Relaxed structures from a DFT study of Sb on Al's site in InAl7N8 (Cm)

They can include metastable forms and reference structures, such as a clean host or a free molecule. Learned potentials proposed many of the starting structures, and made any amorphous part.

A periodic cell (Al55In8N64Sb, charge -1, atomic moments summing to 0.6 μB), relaxed in r2SCAN:
128
Lattice="-10.1702 -6.3149 -0.003 10.1702 -6.3149 0.003 0.0301 -6.3149 10.9582" pbc="T T T"
Al -0.022 -9.481 0.041
N 1.92 -9.478 0.011
In -10.145 -6.316 0.007
N -8.033 -6.316 -0.001
Al -5.088 -6.316 0.021
N -3.143 -6.316 0.016
In -0.027 -6.316 0.003
N 2.077 -6.316 0
Al 5.038 -6.316 0.034
N 7.003 -6.316 0.023
Al -0.021 -3.151 0.041
N 1.921 -3.154 0.011
Al -2.526 -11.02 0.907
Al 2.583 -11.041 0.94
Al -7.588 -7.905 0.938
Al 2.503 -7.895 0.942
Al 7.645 -7.929 0.908
Al 2.504 -4.737 0.942
N -0.651 -10.944 1.029
N -0.672 -8.015 1.018
Al -2.554 -7.894 0.955
N -5.714 -7.785 0.989
N 4.364 -7.782 0.977
N -5.714 -4.846 0.988
N 4.366 -4.849 0.977
Al -2.554 -4.738 0.954
N -0.672 -4.616 1.018
N -0.651 -1.688 1.029
N -3.347 -10.802 2.576
N 6.817 -8.157 2.57
N 1.979 -10.948 2.707
N -8.192 -7.998 2.704
Al 4.975 -7.915 2.725
Al 4.976 -4.719 2.725
Al 5.029 -11.088 2.764
Al 0.08 -11.03 2.76
Al -10.093 -7.915 2.757
Al -5.14 -7.86 2.762
Al -0.028 -7.921 2.76
N 1.879 -7.91 2.763
N -3.203 -7.837 2.762
N -3.203 -4.799 2.762
Al -0.028 -4.71 2.76
N 1.88 -4.722 2.763
Sb -2.625 -12.638 3.525
N -0.727 -9.494 3.518
N -5.886 -6.316 3.512
N 4.308 -6.316 3.486
N -0.728 -3.137 3.518
Al 7.547 -9.533 3.633
Al -2.622 -9.416 3.632
Al 2.438 -6.316 3.647
N 0.162 -12.629 3.739
Al 2.266 -12.63 3.671
Al -7.577 -9.483 3.657
N -5.682 -9.466 3.683
Al 2.593 -9.463 3.66
N 4.487 -9.482 3.687
Al -2.513 -6.317 3.661
N -0.587 -6.316 3.667
In 5.044 -12.63 5.448
In 5.134 -6.316 5.426
N -8.039 -9.473 5.492
Al -5.086 -9.49 5.514
N -3.129 -9.483 5.5
In 0.021 -9.475 5.471
N 2.131 -9.472 5.495
Al 5.084 -9.455 5.516
N 7.041 -9.463 5.502
N -2.985 -6.316 5.486
Al -0.023 -6.315 5.518
N 1.923 -6.315 5.506
In 0.02 -3.156 5.47
Al 0.135 -12.63 5.592
N 2.068 -12.63 5.641
N -2.959 -12.629 5.776
Al -7.603 -11.056 6.426
Al 7.633 -11.059 6.432
Al -2.537 -7.886 6.429
Al 2.568 -7.889 6.43
Al -2.484 -14.234 6.499
Al 2.608 -14.229 6.47
N -0.604 -14.103 6.511
N -0.604 -11.157 6.512
N -5.729 -10.956 6.482
Al -2.484 -11.026 6.499
Al 2.607 -11.032 6.47
N 4.481 -10.918 6.505
N -5.689 -8.028 6.501
N 4.441 -7.99 6.485
N -0.655 -7.782 6.494
N -0.655 -4.849 6.494
N -8.242 -11.074 8.236
Al -5.067 -11.036 8.222
Al 5.105 -11.029 8.243
N 7.018 -11.036 8.248
Al -5.066 -7.917 8.239
N -3.152 -7.91 8.244
Al 0.013 -7.873 8.233
N 1.928 -7.871 8.239
Al 5.103 -7.91 8.225
Al 0.012 -4.757 8.233
N -3.155 -14.25 8.276
Al 0.033 -14.198 8.25
N 1.941 -14.203 8.267
Al 0.033 -11.062 8.251
N 1.941 -11.057 8.267
N -3.156 -11.011 8.276
N -0.684 -12.63 8.995
N -5.772 -9.481 8.998
N 4.398 -9.465 9.001
N -0.686 -6.315 9.01
Al -2.462 -15.791 9.127
N -0.544 -15.795 9.146
Al 2.513 -15.796 9.136
Al -7.549 -12.63 9.126
N -5.628 -12.63 9.131
Al -2.576 -12.631 9.122
Al 2.607 -12.63 9.139
N 4.53 -12.63 9.139
Al 7.594 -12.631 9.131
Al -2.461 -9.47 9.125
N -0.543 -9.465 9.145
Al 2.513 -9.465 9.136
N -2.923 -15.77 10.928
N -2.922 -9.493 10.925
In -5.029 -9.459 10.952
In 5.14 -9.487 10.955

A periodic cell (Al55In8N64Sb, charge -1, atomic moments summing to 0.5 μB), relaxed in r2SCAN:
128
Lattice="-10.1702 -6.3149 -0.003 10.1702 -6.3149 0.003 0.0301 -6.3149 10.9582" pbc="T T T"
In 0.012 -12.628 0.021
Al -0.031 -9.47 0.039
N 1.916 -9.473 0.016
In 5.108 -9.451 0.008
N -8.042 -6.314 0.005
Al -5.093 -6.313 0.025
N -3.148 -6.305 0.017
N 2.069 -6.319 0
Al 5.031 -6.313 0.04
N 6.986 -6.311 0.023
Al -0.038 -3.151 0.036
N 1.906 -3.154 0.01
In 5.107 -3.176 0.005
N -2.955 -3.145 0.002
Al -2.546 -11.027 0.907
Al 2.583 -11.038 0.938
Al -7.59 -7.908 0.932
Al 2.507 -7.891 0.948
Al 2.486 -4.736 0.939
N -0.656 -10.93 1.034
N -0.674 -8.005 1.018
Al -2.557 -7.888 0.961
Al 7.633 -7.877 0.993
N -5.716 -7.784 0.991
N 4.371 -7.777 0.999
N -5.716 -4.843 0.993
N 4.341 -4.849 0.975
Al -2.557 -4.724 0.965
N -0.674 -4.616 1.022
N -0.65 -1.693 1.03
N -3.401 -10.796 2.567
N 1.991 -10.946 2.711
N -8.18 -8.004 2.7
N 6.835 -8.036 2.714
Al -10.075 -7.934 2.744
Al 4.994 -7.899 2.749
Al 4.949 -4.705 2.719
Al 5.029 -11.079 2.77
Al 0.104 -10.999 2.757
Al -5.137 -7.86 2.764
Al -0.022 -7.896 2.758
N 1.889 -7.897 2.767
N -3.2 -7.839 2.768
N -3.204 -4.773 2.771
Al -0.031 -4.708 2.766
N 1.881 -4.725 2.768
Sb -2.31 -12.422 3.512
N -0.71 -9.463 3.507
N -5.879 -6.314 3.514
N 4.341 -6.302 3.507
N -0.728 -3.134 3.523
Al -2.62 -9.442 3.638
N 0.19 -12.643 3.729
Al 2.288 -12.637 3.666
Al -7.583 -9.483 3.662
N -5.697 -9.458 3.69
Al 2.59 -9.455 3.667
N 4.481 -9.475 3.695
Al 7.538 -9.495 3.655
Al -2.518 -6.311 3.663
N -0.591 -6.305 3.672
Al 2.455 -6.31 3.652
In 5.045 -12.635 5.454
N -8.054 -9.473 5.496
Al -5.097 -9.485 5.514
N -3.15 -9.48 5.501
In -0.004 -9.489 5.47
N 2.11 -9.481 5.499
Al 5.076 -9.47 5.523
N 7.028 -9.489 5.517
In 10.176 -9.473 5.481
N -2.987 -6.324 5.491
Al -0.028 -6.32 5.52
N 1.923 -6.318 5.511
In 5.053 -6.33 5.465
N -3.042 -12.686 5.599
Al 0.15 -12.635 5.593
N 2.071 -12.635 5.638
Al -7.623 -11.051 6.437
Al -2.513 -11.073 6.416
Al 7.627 -11.071 6.441
Al -2.546 -7.897 6.434
Al 2.539 -7.904 6.441
Al -2.521 -14.239 6.456
Al 2.603 -14.232 6.473
N -0.635 -14.091 6.498
N -0.63 -11.184 6.501
Al 2.6 -11.035 6.473
N -5.748 -10.945 6.493
N 4.47 -10.928 6.511
N -5.699 -8.028 6.508
N 4.41 -8.018 6.503
N -0.661 -7.788 6.496
N -0.659 -4.855 6.5
Al 0.012 -14.199 8.242
N -8.255 -11.074 8.245
Al 0.008 -11.066 8.243
Al 10.17 -11.076 8.244
Al -5.076 -11.036 8.228
N -3.161 -11.031 8.237
Al 5.095 -11.035 8.249
Al -5.074 -7.917 8.244
N -3.163 -7.914 8.249
Al -0.005 -7.877 8.24
N 1.911 -7.875 8.249
Al 5.087 -7.916 8.234
N -3.168 -14.238 8.251
N 1.924 -14.206 8.263
N 1.921 -11.061 8.264
N 7.009 -11.041 8.254
N -0.697 -12.634 8.994
N -5.778 -9.48 9.008
N 4.388 -9.472 9.01
N -0.697 -6.318 9.019
Al -2.475 -15.786 9.12
N -0.557 -15.792 9.142
Al 2.503 -15.794 9.141
Al -7.563 -12.632 9.132
N -5.64 -12.632 9.134
Al -2.586 -12.631 9.121
Al 2.594 -12.632 9.138
N 4.516 -12.635 9.144
Al 7.582 -12.637 9.143
Al -2.48 -9.476 9.133
N -0.564 -9.474 9.142
Al 2.499 -9.471 9.139
N -2.926 -15.763 10.926
In -0.005 -12.625 10.956

A periodic cell (Al27In4N32Sb, charge +2), relaxed in HSE06:
64
Lattice="-5.0701 6.3149 5.4776 5.0701 6.3149 -5.4776 -5.1002 6.3149 -5.4806" pbc="T T T"
Al 0.018 10.977 -8.238
N -0.741 9.483 -7.434
Al -2.615 9.402 -7.286
Sb -2.528 12.631 -7.306
N -0.531 12.63 -7.292
N -2.98 6.315 -5.481
N -3.17 9.474 -5.455
In -0.006 9.477 -5.486
N 2.095 9.482 -5.477
N -3.17 15.787 -5.455
Al -0.044 6.316 -5.447
N 1.916 6.316 -5.447
Al -5.124 9.47 -5.447
N -3.04 12.63 -5.405
Al -5.124 15.791 -5.447
Al 2.552 7.907 -4.6
N -0.67 7.791 -4.48
Al -2.545 7.883 -4.538
N -5.754 7.992 -4.471
N -5.756 10.924 -4.457
Al -2.548 11.003 -4.478
N -0.678 11.162 -4.474
N -5.756 14.337 -4.456
Al -2.548 14.258 -4.478
N -5.754 17.269 -4.471
Al -5.052 7.968 -2.761
N -3.166 4.722 -2.718
Al -0.098 4.732 -2.733
N 1.869 4.701 -2.747
N -3.166 7.909 -2.718
Al -0.098 7.899 -2.733
N 1.869 7.93 -2.747
Al -5.11 11.037 -2.714
N -3.196 11.029 -2.703
Al -0.03 11.075 -2.72
Al -5.11 14.223 -2.714
N -3.196 14.232 -2.703
N -0.689 6.315 -1.951
N -5.811 9.463 -1.956
N -0.729 12.63 -1.957
Al -2.504 3.156 -1.822
N -0.587 3.152 -1.814
Al -2.595 6.316 -1.83
Al -7.685 9.544 -1.809
Al -2.504 9.475 -1.822
N -0.587 9.479 -1.814
Al -7.589 12.63 -1.833
N -5.67 12.63 -1.818
Al -2.613 12.63 -1.829
N -3.129 6.315 0.027
In -0.089 6.316 0.036
In -5.076 9.469 -0.009
N -2.975 9.464 0.001
In -10.147 12.63 -0.024
Al -5.044 6.316 0.108
Al -2.518 11.039 0.878
Al -7.615 11.062 0.94
Al -2.533 4.724 0.963
N -5.749 7.784 1.004
Al -2.533 7.907 0.963
N -5.74 11.155 0.998
N -3.184 4.762 2.759
Al -5.101 7.871 2.758
N -3.184 7.869 2.759

A periodic cell (Al27In4N32Sb, charge +1, net moment 1 μB), relaxed in HSE06:
64
Lattice="-5.0701 6.3149 5.4776 5.0701 6.3149 -5.4776 -5.1002 6.3149 -5.4806" pbc="T T T"
Al 0.047 10.992 -8.213
N -0.729 9.481 -7.43
Sb -2.465 12.63 -7.422
Al -2.619 9.398 -7.296
N -0.341 12.63 -7.236
In -5.093 6.316 -5.479
N -2.992 6.316 -5.477
N -3.163 9.475 -5.455
In 0.007 9.479 -5.48
N 2.108 9.487 -5.482
N -3.001 12.63 -5.463
N -3.163 15.786 -5.455
Al -0.037 6.315 -5.444
N 1.92 6.316 -5.44
Al -5.117 9.468 -5.44
Al -5.117 15.793 -5.44
Al 2.542 7.92 -4.561
N -0.677 7.791 -4.492
Al -2.543 7.888 -4.543
N -5.735 10.934 -4.462
Al -2.537 11.029 -4.503
N -0.661 11.163 -4.461
Al -2.537 14.232 -4.503
N -5.735 14.327 -4.462
N -5.748 7.998 -4.447
N -5.749 17.263 -4.447
N 1.796 4.581 -2.776
N 1.796 8.051 -2.776
N -3.134 4.703 -2.725
Al -0.106 4.713 -2.738
N -3.134 7.928 -2.725
Al -0.106 7.918 -2.738
Al -5.023 7.954 -2.735
Al -5.098 11.037 -2.718
N -3.185 11.036 -2.714
Al -0.016 11.077 -2.71
Al -5.098 14.223 -2.718
N -3.185 14.224 -2.714
N -0.695 6.315 -1.965
N -5.8 9.465 -1.953
N -0.722 12.63 -1.946
Al -2.496 3.144 -1.822
N -0.594 3.134 -1.799
Al -2.607 6.315 -1.826
Al -7.689 9.548 -1.818
Al -2.496 9.488 -1.822
N -0.595 9.497 -1.799
Al -7.582 12.63 -1.824
N -5.661 12.63 -1.817
Al -2.607 12.63 -1.824
In -0.044 6.316 0.006
In -5.063 9.466 -0.002
N -2.963 9.459 -0.005
Al -5.005 6.315 0.117
N -3.084 6.315 0.051
Al -2.528 11.026 0.917
Al -7.614 11.059 0.935
Al -2.511 4.727 0.966
N -5.731 7.782 1.017
Al -2.511 7.904 0.966
N -5.748 11.155 0.986
N -3.169 4.782 2.763
N -3.169 7.85 2.763
Al -5.086 7.869 2.768

A periodic cell (Al27In4N32Sb), relaxed in HSE06:
64
Lattice="-5.0701 6.3149 5.4776 5.0701 6.3149 -5.4776 -5.1002 6.3149 -5.4806" pbc="T T T"
In -0.032 12.63 -10.946
Al 0.095 11.019 -8.202
N -0.741 9.507 -7.439
Sb -2.478 12.631 -7.43
Al -2.642 9.449 -7.308
Al -2.642 15.812 -7.308
N -2.999 6.316 -5.476
Al -0.033 6.315 -5.454
N -3.167 9.49 -5.47
In 0 9.499 -5.488
N 2.106 9.489 -5.477
N -3.075 12.631 -5.452
N -3.167 15.771 -5.47
N 1.923 6.315 -5.442
Al -5.115 9.458 -5.435
Al -5.115 15.803 -5.435
Al -2.534 7.906 -4.565
N -0.675 7.795 -4.523
Al 2.524 7.919 -4.546
N -5.721 10.917 -4.453
Al -2.556 11.048 -4.51
N -0.668 11.18 -4.465
Al -2.556 14.213 -4.51
N -5.721 14.344 -4.453
N -5.759 7.994 -4.432
N -5.758 17.267 -4.432
N -3.08 4.617 -2.777
N 1.721 4.632 -2.783
N -3.08 8.014 -2.777
N 1.721 8 -2.783
Al -0.175 4.731 -2.738
Al -4.975 7.927 -2.724
Al -0.175 7.9 -2.738
Al -5.101 11.025 -2.713
N -3.19 11.054 -2.707
Al -0.018 11.076 -2.713
Al -5.101 14.236 -2.713
N -3.19 14.207 -2.707
N -0.807 6.316 -1.975
N -5.811 9.439 -1.961
N -0.716 12.63 -1.943
Al -2.487 3.122 -1.824
N -0.595 3.12 -1.792
Al -2.82 6.316 -1.813
Al -2.487 9.509 -1.824
N -0.595 9.511 -1.792
Al -7.59 12.63 -1.823
N -5.669 12.63 -1.824
Al -2.602 12.63 -1.821
N -4.869 6.316 -1.749
In -0.115 6.316 -0.026
In -5.07 9.447 -0.011
N -2.964 9.456 0
Al -4.93 6.316 0.112
N -3.007 6.315 0.167
Al -7.604 11.039 0.913
Al -2.546 11.027 0.932
Al -2.49 4.716 0.996
N -5.738 7.766 1.013
Al -2.49 7.916 0.996
N -5.745 11.151 0.955
N -3.171 4.76 2.783
Al -5.088 7.87 2.764
N -3.171 7.871 2.783

A periodic cell (Al27In4N32Sb, charge -1, net moment 1 μB), relaxed in HSE06:
64
Lattice="-5.0701 6.3149 5.4776 5.0701 6.3149 -5.4776 -5.1002 6.3149 -5.4806" pbc="T T T"
In -0.041 12.631 -10.944
Al 0.091 11.015 -8.217
Sb -2.409 12.633 -7.596
N -0.742 9.51 -7.439
Al -2.646 9.458 -7.305
Al -2.646 15.804 -7.306
N -3.006 6.316 -5.474
Al -0.035 6.316 -5.462
N 1.907 6.316 -5.469
N -3.162 9.494 -5.464
In 0.008 9.492 -5.487
N 2.11 9.493 -5.47
N -3.162 15.767 -5.464
Al -5.107 9.483 -5.442
Al -5.107 15.779 -5.442
N -3.106 12.63 -5.214
Al -2.543 7.909 -4.566
N -0.687 7.791 -4.529
Al 2.544 7.898 -4.538
N -5.728 8.02 -4.461
N -5.738 10.924 -4.452
Al -2.558 11.056 -4.476
N -0.658 11.165 -4.453
Al -2.558 14.205 -4.477
N -5.738 14.337 -4.452
N -5.729 17.242 -4.46
N -3.084 4.627 -2.773
N 1.703 4.568 -2.827
N -3.085 8.004 -2.772
N 1.701 8.067 -2.83
Al -0.167 4.732 -2.745
Al -4.98 7.932 -2.739
Al -0.168 7.901 -2.745
Al -5.1 11.025 -2.719
N -3.193 11.022 -2.663
Al -0.015 11.072 -2.706
Al -5.1 14.237 -2.719
N -3.193 14.239 -2.664
N -0.804 6.316 -1.97
N -5.813 9.437 -1.961
N -0.722 12.631 -1.945
Al -2.488 3.137 -1.806
N -0.598 3.127 -1.792
N -4.902 6.315 -1.76
Al -2.819 6.316 -1.805
Al -2.488 9.495 -1.805
N -0.599 9.505 -1.791
Al -7.591 12.631 -1.818
N -5.674 12.631 -1.828
Al -2.617 12.631 -1.831
In -0.051 6.316 -0.027
In -5.062 9.454 -0.01
N -2.961 9.455 0.009
Al -4.975 6.316 0.106
N -3.04 6.316 0.162
Al -7.613 11.037 0.912
Al -2.526 11.05 0.941
N -5.757 11.156 0.949
Al -2.497 4.722 0.997
N -5.728 7.782 1.025
Al -2.498 7.91 0.998
N -3.171 4.768 2.794
Al -5.085 7.875 2.772
N -3.171 7.865 2.794

A periodic cell (Al27In4N32Sb, charge -2), relaxed in HSE06:
64
Lattice="-5.0701 6.3149 5.4776 5.0701 6.3149 -5.4776 -5.1002 6.3149 -5.4806" pbc="T T T"
Al 0.002 11.027 -8.195
N -0.756 9.482 -7.431
Sb -2.878 12.629 -7.359
Al -2.645 9.429 -7.33
Al -2.645 15.83 -7.33
N -3.027 6.315 -5.477
Al -0.044 6.315 -5.452
In 5.046 6.315 -5.467
N -3.175 9.499 -5.472
In 0.007 9.48 -5.484
N 2.102 9.538 -5.509
N -3.176 15.761 -5.472
N 1.912 6.315 -5.443
Al -5.124 9.486 -5.437
Al -5.124 15.774 -5.437
N -3.025 12.63 -5.036
Al -2.566 7.904 -4.56
Al 2.527 7.958 -4.578
N -0.708 7.787 -4.53
N -5.767 8.004 -4.462
N -5.733 10.949 -4.463
N -5.733 14.31 -4.463
N -5.767 17.255 -4.462
Al -2.534 11.025 -4.422
N -0.644 11.14 -4.436
Al -2.534 14.235 -4.423
N 1.698 4.402 -2.955
N 1.698 8.227 -2.954
N -3.171 4.61 -2.805
N -3.171 8.02 -2.804
Al -0.148 4.766 -2.735
Al -5.069 7.917 -2.717
Al -0.148 7.863 -2.735
Al -5.1 11.028 -2.723
Al -0.006 11.059 -2.697
Al -5.099 14.232 -2.724
N -3.199 11.008 -2.631
N -3.199 14.251 -2.631
N -1.014 6.315 -2.015
N -5.826 9.463 -1.953
N -0.727 12.63 -1.947
N -0.61 3.14 -1.788
Al -2.505 3.174 -1.823
N -4.957 6.315 -1.76
Al -2.929 6.315 -1.829
Al -2.505 9.456 -1.824
N -0.61 9.49 -1.788
Al -7.59 12.63 -1.812
N -5.671 12.63 -1.821
Al -2.62 12.63 -1.826
In -0.018 6.314 -0.113
N -2.968 9.406 -0.031
In -5.064 9.465 -0.006
Al -5.023 6.315 0.102
N -3.094 6.315 0.164
Al -7.636 11.04 0.917
Al -2.544 10.987 0.9
N -5.778 11.158 0.948
Al -2.504 4.747 0.985
N -5.714 7.805 1.042
Al -2.504 7.882 0.985
N -3.168 4.797 2.792
N -3.168 7.833 2.792
Al -5.076 7.885 2.781

A periodic cell (Al27In4N32Sb, charge -4), relaxed in HSE06:
64
Lattice="-5.0701 6.3149 5.4776 5.0701 6.3149 -5.4776 -5.1002 6.3149 -5.4806" pbc="T T T"
Al -0.103 11.062 -8.145
N -0.71 9.413 -7.433
Sb -2.779 12.065 -7.437
Al -2.631 9.457 -7.317
Al -2.649 15.831 -7.306
N -3.045 6.308 -5.457
In 5.024 6.334 -5.455
In 0.009 9.49 -5.473
N 2.104 9.522 -5.479
Al -0.038 6.322 -5.439
N -3.208 9.415 -5.429
Al -5.136 9.487 -5.423
N -3.182 15.813 -5.442
N -3.029 12.744 -5.107
Al -2.556 11.075 -4.574
N -0.716 7.792 -4.528
Al -2.573 7.883 -4.548
Al 2.487 7.914 -4.468
N -5.742 10.96 -4.45
N -5.734 14.303 -4.47
N -5.758 17.242 -4.472
N -5.795 8.016 -4.433
N -0.656 11.168 -4.441
Al -2.523 14.296 -4.435
N 1.56 4 -3.253
N 1.653 8.34 -2.92
N -3.188 8.005 -2.81
N -3.216 4.657 -2.747
Al -0.079 4.782 -2.71
Al -5.084 7.948 -2.696
Al -0.102 7.907 -2.745
Al -5.089 11.03 -2.719
N -3.187 11.037 -2.713
Al 0.01 11.075 -2.703
Al -5.077 14.209 -2.737
N -3.182 14.272 -2.638
N -0.969 6.379 -1.987
N -0.712 12.657 -1.955
N -5.808 9.492 -1.909
Al -2.493 9.474 -1.91
Al -2.605 12.644 -1.861
Al -2.52 3.194 -1.796
N -0.637 3.153 -1.753
Al -2.913 6.351 -1.798
N -0.618 9.532 -1.799
Al -7.571 12.621 -1.78
N -5.65 12.619 -1.808
N -5.004 6.379 -1.721
N -2.921 9.37 -0.15
In 0.03 6.302 -0.129
Al -0.031 9.458 0.034
N -3.164 12.623 -0.009
Al -5.033 6.352 0.124
In -5.003 9.53 0.06
N -3.1 6.318 0.177
Al -2.537 10.966 0.847
Al -2.516 4.741 1.012
Al -2.509 7.912 1.002
Al -7.666 11.064 0.967
N -5.822 11.206 0.979
N -5.7 7.849 1.061
N -3.154 4.826 2.818
N -3.137 7.783 2.833
Al -5.033 7.939 2.794

A periodic cell (Al27In4N32Sb, charge -3, net moment 1 μB), relaxed in HSE06:
64
Lattice="-5.0701 6.3149 5.4776 5.0701 6.3149 -5.4776 -5.1002 6.3149 -5.4806" pbc="T T T"
Al -0.074 11.075 -8.167
Sb -2.836 12.199 -7.45
N -0.735 9.456 -7.44
Al -2.636 9.404 -7.347
Al -2.637 15.808 -7.294
N -3.032 6.319 -5.463
N 1.91 6.305 -5.467
In 5.036 6.337 -5.459
N -3.184 9.474 -5.469
In -0.004 9.504 -5.485
N 2.093 9.513 -5.463
Al -0.039 6.323 -5.439
Al -5.13 9.497 -5.43
Al -5.122 15.776 -5.446
N -3.178 15.803 -5.442
N -3.037 12.718 -5.114
Al -2.56 7.907 -4.565
N -0.697 7.803 -4.524
Al 2.503 7.917 -4.493
Al -2.554 11.082 -4.507
N -5.738 14.313 -4.467
N -5.757 17.249 -4.477
N -5.782 8.024 -4.445
N -5.74 10.959 -4.449
N -0.66 11.174 -4.441
Al -2.533 14.28 -4.431
N 1.599 4.073 -3.187
N -3.208 4.653 -2.751
N -3.179 8.021 -2.827
N 1.721 8.185 -2.85
Al -0.102 4.779 -2.711
Al -0.112 7.885 -2.736
Al -5.07 7.958 -2.709
Al -5.093 11.037 -2.714
N -3.189 11.037 -2.686
Al 0 11.08 -2.702
Al -5.09 14.225 -2.732
N -3.194 14.271 -2.631
N -0.983 6.371 -1.982
N -0.72 12.652 -1.951
N -5.807 9.491 -1.916
Al -2.487 9.469 -1.896
Al -2.522 3.191 -1.792
N -0.636 3.153 -1.757
Al -2.918 6.353 -1.807
N -0.6 9.517 -1.809
Al -7.578 12.601 -1.792
N -5.657 12.63 -1.809
Al -2.612 12.647 -1.842
N -4.997 6.385 -1.735
In 0.004 6.308 -0.115
N -2.931 9.371 -0.132
In -5.02 9.52 0.048
Al -5.032 6.353 0.116
N -3.1 6.31 0.17
Al -2.531 10.952 0.842
Al -2.513 4.74 1.007
Al -2.511 7.896 0.989
Al -7.658 11.063 0.962
N -5.812 11.201 0.976
N -5.711 7.842 1.055
N -3.163 4.782 2.811
N -3.153 7.768 2.812
Al -5.055 7.924 2.789

A periodic cell (Al27In4N32Sb, charge +2), relaxed in DD-RSH-CAM:
64
Lattice="-5.0701 6.3149 5.4776 5.0701 6.3149 -5.4776 -5.1002 6.3149 -5.4806" pbc="T T T"
Al 0.017 10.976 -8.24
N -0.74 9.482 -7.436
Al -2.613 9.402 -7.287
Sb -2.53 12.631 -7.305
N -0.535 12.63 -7.293
N -2.979 6.315 -5.481
N -3.168 9.474 -5.455
In -0.008 9.476 -5.486
N 2.096 9.481 -5.477
N -3.168 15.787 -5.455
Al -0.044 6.316 -5.445
N 1.918 6.315 -5.447
Al -5.124 9.471 -5.446
N -3.04 12.63 -5.407
Al -5.124 15.789 -5.446
Al 2.553 7.909 -4.6
N -0.67 7.789 -4.477
Al -2.543 7.881 -4.537
N -5.754 7.994 -4.471
N -5.757 10.922 -4.456
Al -2.546 11.005 -4.478
N -0.678 11.164 -4.472
N -5.757 14.339 -4.456
Al -2.546 14.256 -4.478
N -5.754 17.266 -4.47
Al -5.054 7.97 -2.762
N -3.168 4.723 -2.718
Al -0.098 4.734 -2.733
N 1.87 4.702 -2.746
N -3.169 7.909 -2.719
Al -0.099 7.897 -2.733
N 1.87 7.929 -2.746
Al -5.11 11.037 -2.715
N -3.196 11.03 -2.705
Al -0.03 11.076 -2.72
Al -5.11 14.224 -2.715
N -3.196 14.231 -2.705
N -0.691 6.315 -1.953
N -5.81 9.464 -1.958
N -0.727 12.63 -1.959
Al -2.504 3.157 -1.821
N -0.588 3.154 -1.815
Al -2.597 6.316 -1.831
Al -7.684 9.544 -1.809
Al -2.504 9.474 -1.821
N -0.588 9.478 -1.815
Al -7.589 12.63 -1.832
N -5.67 12.63 -1.818
Al -2.61 12.63 -1.831
N -3.129 6.315 0.028
In -0.091 6.316 0.036
In -5.078 9.47 -0.008
N -2.974 9.465 0.001
In -10.149 12.63 -0.022
Al -5.045 6.316 0.11
Al -2.516 11.037 0.878
Al -7.613 11.065 0.94
Al -2.532 4.722 0.963
N -5.748 7.782 1.006
Al -2.532 7.909 0.963
N -5.74 11.157 1
N -3.184 4.761 2.759
Al -5.101 7.87 2.758
N -3.184 7.87 2.759

A periodic cell (Al27In4N32Sb, charge +1, net moment 1 μB), relaxed in DD-RSH-CAM:
64
Lattice="-5.0701 6.3149 5.4776 5.0701 6.3149 -5.4776 -5.1002 6.3149 -5.4806" pbc="T T T"
Al 0.045 10.991 -8.213
N -0.728 9.48 -7.432
Sb -2.465 12.63 -7.426
Al -2.617 9.397 -7.297
N -0.345 12.63 -7.234
In -5.096 6.316 -5.477
N -2.991 6.316 -5.476
N -3.16 9.474 -5.455
In 0.006 9.478 -5.478
N 2.109 9.485 -5.481
N -2.999 12.63 -5.472
N -3.16 15.787 -5.455
Al -0.038 6.315 -5.442
N 1.921 6.316 -5.441
Al -5.117 9.469 -5.439
Al -5.117 15.791 -5.439
Al 2.544 7.92 -4.558
N -0.679 7.789 -4.489
Al -2.543 7.886 -4.541
N -5.736 10.932 -4.461
Al -2.535 11.032 -4.505
N -0.66 11.165 -4.46
Al -2.536 14.229 -4.505
N -5.736 14.328 -4.461
N -5.748 8.002 -4.447
N -5.748 17.259 -4.447
N 1.796 4.581 -2.772
N 1.796 8.05 -2.772
N -3.137 4.703 -2.724
Al -0.106 4.714 -2.738
N -3.137 7.928 -2.724
Al -0.106 7.917 -2.738
Al -5.025 7.955 -2.735
Al -5.097 11.038 -2.72
N -3.184 11.036 -2.716
Al -0.016 11.078 -2.71
Al -5.097 14.223 -2.72
N -3.184 14.224 -2.716
N -0.696 6.315 -1.967
N -5.799 9.467 -1.955
N -0.721 12.63 -1.948
Al -2.496 3.144 -1.82
N -0.596 3.135 -1.801
Al -2.608 6.315 -1.826
Al -7.687 9.549 -1.82
Al -2.496 9.488 -1.82
N -0.596 9.496 -1.801
Al -7.583 12.631 -1.824
N -5.662 12.63 -1.817
Al -2.605 12.63 -1.826
In -0.047 6.316 0.007
In -5.065 9.467 -0.001
N -2.961 9.461 -0.004
Al -5.005 6.315 0.118
N -3.084 6.315 0.051
Al -2.526 11.026 0.92
Al -7.613 11.061 0.936
Al -2.51 4.725 0.966
N -5.73 7.78 1.018
Al -2.51 7.906 0.966
N -5.749 11.157 0.988
N -3.168 4.781 2.763
Al -5.086 7.868 2.768
N -3.169 7.85 2.763
